Relaxed structures: P4/nmm HfSiS(001) on I4/mcm CuAl2(110)

5 cells of HfSiS(001) on 3 of CuAl2(110), with [110] along [1-1-1]; the film is strained by +0.9% and −2.4% in the plane and +0.9% along its normal. The learned potential PET-MAD placed the film on the substrate, for up to three pairs of terminations. DFT then relaxed up to 6 Å on each side of the interface, with the rest of the substrate held and the rest of the film rigid, and the same atoms of each slab alone.

The interface (36 Al, 18 Cu, 20 Hf, 20 S and 20 Si atoms), relaxed in r2SCAN+rVV10:
114
Lattice="-2.3956 4.2355 0 -11.9781 -4.2355 0 0 0 40.96" pbc="T T F"
Al -11.986 -3.487 6.701
Al -11.983 -0.738 6.699
Al -7.192 -0.738 6.699
Al -2.401 -0.738 6.699
Al -9.591 0.748 6.701
Al -4.8 0.748 6.701
Al -9.587 -2.114 7.95
Al -7.191 2.121 7.95
Al -2.4 2.121 7.95
Cu -13.179 0.005 8.836
Cu -10.784 0.005 8.838
Cu -8.388 0.005 8.836
Cu -5.993 0.005 8.838
Cu -3.597 0.005 8.836
Cu -1.202 0.005 8.838
Al -11.983 -2.112 9.539
Al -7.192 -2.112 9.539
Al -4.797 2.123 9.539
Al -9.585 -0.767 10.932
Al -4.793 -0.767 10.932
Al -11.981 0.781 10.934
Al -7.19 0.781 10.934
Al -2.399 0.781 10.934
Al -2.398 3.469 10.932
Al -11.978 -2.118 12.259
Al -7.187 -2.118 12.259
Al -4.791 2.118 12.259
Cu -13.172 0.009 13.002
Cu -10.779 0.021 13.03
Cu -5.992 -0.018 13.032
Cu -3.599 -0.008 13.003
Cu -1.199 0.001 12.99
Cu -8.385 0.001 13.067
Al -2.396 2.119 13.732
Al -9.599 -2.107 13.797
Al -7.171 2.109 13.8
Al -11.985 -3.456 15.082
Al -2.388 -0.78 15.083
Al -11.992 -0.738 15.121
Al -4.777 0.738 15.124
Al -7.185 -0.727 15.185
Al -9.583 0.729 15.183
Al -2.394 2.118 16.448
Al -9.637 -2.115 16.55
Al -7.129 2.114 16.553
Cu -1.196 0 17.119
Cu -13.212 -0.016 17.183
Cu -3.554 0.018 17.183
Cu -10.827 -0.032 17.285
Cu -5.94 0.03 17.293
Cu -8.384 -0.001 17.405
Al -7.186 -2.119 17.588
Al -12.057 -2.155 17.821
Al -4.711 2.157 17.818
S -8.401 0.003 20.045
S -12.677 -2.499 20.109
S -5.072 -0.855 20.078
S -11.733 0.862 20.08
S -4.124 2.505 20.111
Hf -7.205 -2.115 21.099
Hf -10.528 -1.252 21.093
Hf -13.875 -0.397 21.091
Hf -2.928 0.403 21.091
Hf -6.276 1.258 21.092
Si -11.031 -2.956 23.201
Si -8.879 -1.688 23.221
Si -12.233 -0.839 23.215
Si -6.728 -0.424 23.207
Si -1.215 0.003 23.199
Si -10.075 0.43 23.207
Si -4.571 0.845 23.215
Si -7.925 1.694 23.22
Si -2.413 2.121 23.184
Si -5.772 2.962 23.201
Hf -12.714 -2.539 25.366
Hf -5.048 -0.844 25.366
Hf -8.402 0.003 25.366
Hf -11.756 0.85 25.366
Hf -4.09 2.544 25.366
S -7.204 -2.115 26.271
S -10.558 -1.268 26.271
S -13.912 -0.421 26.271
S -2.892 0.426 26.271
S -6.246 1.273 26.271
S -12.713 -2.538 28.224
S -5.047 -0.844 28.224
S -8.401 0.003 28.224
S -11.755 0.85 28.224
S -4.089 2.544 28.224
Hf -7.203 -2.115 29.13
Hf -10.557 -1.267 29.13
Hf -13.911 -0.42 29.13
Hf -2.891 0.427 29.13
Hf -6.245 1.274 29.13
Si -11.039 -2.961 31.258
Si -8.881 -1.689 31.266
Si -12.235 -0.842 31.266
Si -6.727 -0.419 31.258
Si -1.215 0.005 31.266
Si -10.081 0.428 31.258
Si -4.569 0.853 31.266
Si -7.923 1.7 31.266
Si -2.415 2.122 31.258
Si -5.769 2.969 31.258
Hf -12.714 -2.537 33.385
Hf -5.048 -0.842 33.385
Hf -8.402 0.005 33.385
Hf -11.756 0.852 33.385
Hf -4.09 2.546 33.385
S -7.204 -2.113 34.376
S -10.558 -1.266 34.376
S -13.912 -0.419 34.376
S -2.892 0.428 34.376
S -6.246 1.275 34.376

The strained slab of P4/nmm HfSiS(001) alone (20 Hf, 20 S and 20 Si atoms), relaxed in r2SCAN+rVV10:
60
Lattice="-2.3956 4.2355 0 -11.9781 -4.2355 0 0 0 28" pbc="T T F"
S -12.716 -2.541 6.821
S -5.05 -0.847 6.821
S -8.404 0 6.821
S -11.758 0.847 6.821
S -4.091 2.542 6.821
Hf -7.206 -2.117 7.827
Hf -10.559 -1.27 7.827
Hf -13.913 -0.423 7.827
Hf -2.893 0.424 7.827
Hf -6.247 1.271 7.827
Si -11.039 -2.965 9.952
Si -8.883 -1.694 9.968
Si -12.236 -0.847 9.968
Si -6.726 -0.423 9.952
Si -1.217 0 9.968
Si -10.08 0.424 9.952
Si -4.571 0.847 9.968
Si -7.924 1.694 9.968
Si -2.414 2.118 9.952
Si -5.768 2.965 9.952
Hf -12.715 -2.541 12.116
Hf -5.049 -0.847 12.116
Hf -8.403 0 12.116
Hf -11.757 0.847 12.116
Hf -4.091 2.541 12.116
S -7.206 -2.118 13.022
S -10.56 -1.271 13.022
S -13.914 -0.424 13.022
S -2.894 0.424 13.022
S -6.247 1.271 13.022
S -12.714 -2.541 14.974
S -5.049 -0.847 14.974
S -8.402 0 14.974
S -11.756 0.848 14.974
S -4.09 2.542 14.974
Hf -7.204 -2.117 15.88
Hf -10.558 -1.27 15.88
Hf -13.912 -0.423 15.88
Hf -2.892 0.424 15.88
Hf -6.246 1.271 15.88
Si -11.04 -2.963 18.008
Si -8.883 -1.692 18.017
Si -12.236 -0.844 18.017
Si -6.728 -0.422 18.008
Si -1.216 0.003 18.017
Si -10.082 0.425 18.008
Si -4.57 0.85 18.017
Si -7.924 1.697 18.017
Si -2.416 2.119 18.008
Si -5.77 2.966 18.008
Hf -12.715 -2.539 20.135
Hf -5.049 -0.845 20.135
Hf -8.403 0.002 20.135
Hf -11.757 0.849 20.135
Hf -4.091 2.543 20.135
S -7.205 -2.116 21.127
S -10.559 -1.269 21.127
S -13.913 -0.422 21.127
S -2.893 0.426 21.127
S -6.247 1.273 21.127

The interface (36 Al, 18 Cu, 20 Hf, 20 S and 20 Si atoms), relaxed in r2SCAN+rVV10:
114
Lattice="-2.3956 4.2355 0 -11.9781 -4.2355 0 0 0 40.96" pbc="T T F"
Al -11.981 -2.114 6.815
Al -7.19 -2.114 6.815
Al -4.795 2.121 6.815
Cu -13.176 0.002 7.254
Cu -10.779 0 7.25
Cu -8.385 0.002 7.254
Cu -5.988 0 7.25
Cu -3.594 0.002 7.254
Cu -1.197 0 7.25
Al -9.583 -2.116 7.963
Al -7.187 2.119 7.963
Al -2.396 2.119 7.963
Al -11.979 -3.481 9.356
Al -11.98 -0.746 9.355
Al -7.188 -0.746 9.355
Al -2.397 -0.746 9.355
Al -9.584 0.754 9.356
Al -4.792 0.754 9.356
Al -9.582 -2.117 10.69
Al -7.186 2.118 10.69
Al -2.395 2.118 10.69
Cu -13.176 0 11.442
Cu -10.78 0 11.442
Cu -8.385 0 11.442
Cu -5.989 0 11.442
Cu -3.593 0 11.442
Cu -1.198 0 11.442
Al -11.978 -2.118 12.211
Al -7.187 -2.118 12.211
Al -4.791 2.118 12.211
Al -9.603 -0.759 13.535
Al -4.792 -0.781 13.527
Al -11.98 0.784 13.526
Al -7.17 0.762 13.534
Al -2.419 0.77 13.518
Al -2.376 3.468 13.518
Al -11.98 -2.089 14.907
Al -7.192 -2.115 14.885
Al -4.796 2.094 14.906
Cu -13.204 0.042 15.649
Cu -8.389 0.003 15.637
Cu -3.572 -0.035 15.65
Cu -1.2 0.002 15.572
Cu -10.792 0.027 15.665
Cu -5.985 -0.023 15.664
Al -7.2 2.096 16.549
Al -2.399 2.12 16.473
Al -9.578 -2.091 16.555
Al -12.06 -0.875 17.63
Al -4.721 0.884 17.627
Al -7.179 -0.793 17.703
Al -9.601 0.803 17.702
Al -11.999 -3.508 17.814
Al -2.385 -0.719 17.815
S -6.754 -0.406 20.04
S -10.059 0.419 20.037
S -11.046 -2.987 20.082
S -2.417 2.124 20.082
S -5.768 3 20.079
Hf -12.263 -0.869 21.048
Hf -1.22 0.006 21.044
Hf -4.551 0.882 21.048
Hf -8.885 -1.703 21.08
Hf -7.929 1.716 21.08
Si -12.721 -2.541 23.178
Si -7.21 -2.112 23.184
Si -10.567 -1.271 23.177
Si -5.053 -0.832 23.162
Si -13.92 -0.419 23.19
Si -8.407 0.006 23.163
Si -2.895 0.432 23.19
Si -11.761 0.844 23.162
Si -6.248 1.283 23.177
Si -4.094 2.553 23.178
Hf -11.042 -2.959 25.334
Hf -6.73 -0.418 25.334
Hf -10.084 0.43 25.334
Hf -2.418 2.124 25.334
Hf -5.772 2.971 25.334
S -8.887 -1.688 26.24
S -12.241 -0.841 26.24
S -1.221 0.006 26.24
S -4.575 0.853 26.24
S -7.928 1.7 26.24
S -11.042 -2.958 28.192
S -6.729 -0.417 28.192
S -10.083 0.43 28.192
S -2.417 2.124 28.192
S -5.771 2.971 28.192
Hf -8.885 -1.688 29.098
Hf -12.239 -0.841 29.098
Hf -1.219 0.007 29.098
Hf -4.573 0.854 29.098
Hf -7.927 1.701 29.098
Si -12.721 -2.534 31.226
Si -7.21 -2.109 31.235
Si -10.563 -1.262 31.235
Si -5.055 -0.84 31.226
Si -13.917 -0.415 31.235
Si -8.409 0.008 31.226
Si -2.897 0.432 31.235
Si -11.763 0.855 31.226
Si -6.251 1.279 31.235
Si -4.097 2.549 31.226
Hf -11.042 -2.957 33.353
Hf -6.73 -0.416 33.353
Hf -10.084 0.432 33.353
Hf -2.418 2.126 33.353
Hf -5.772 2.973 33.353
S -8.886 -1.686 34.345
S -12.24 -0.839 34.345
S -1.22 0.008 34.345
S -4.574 0.855 34.345
S -7.928 1.702 34.345
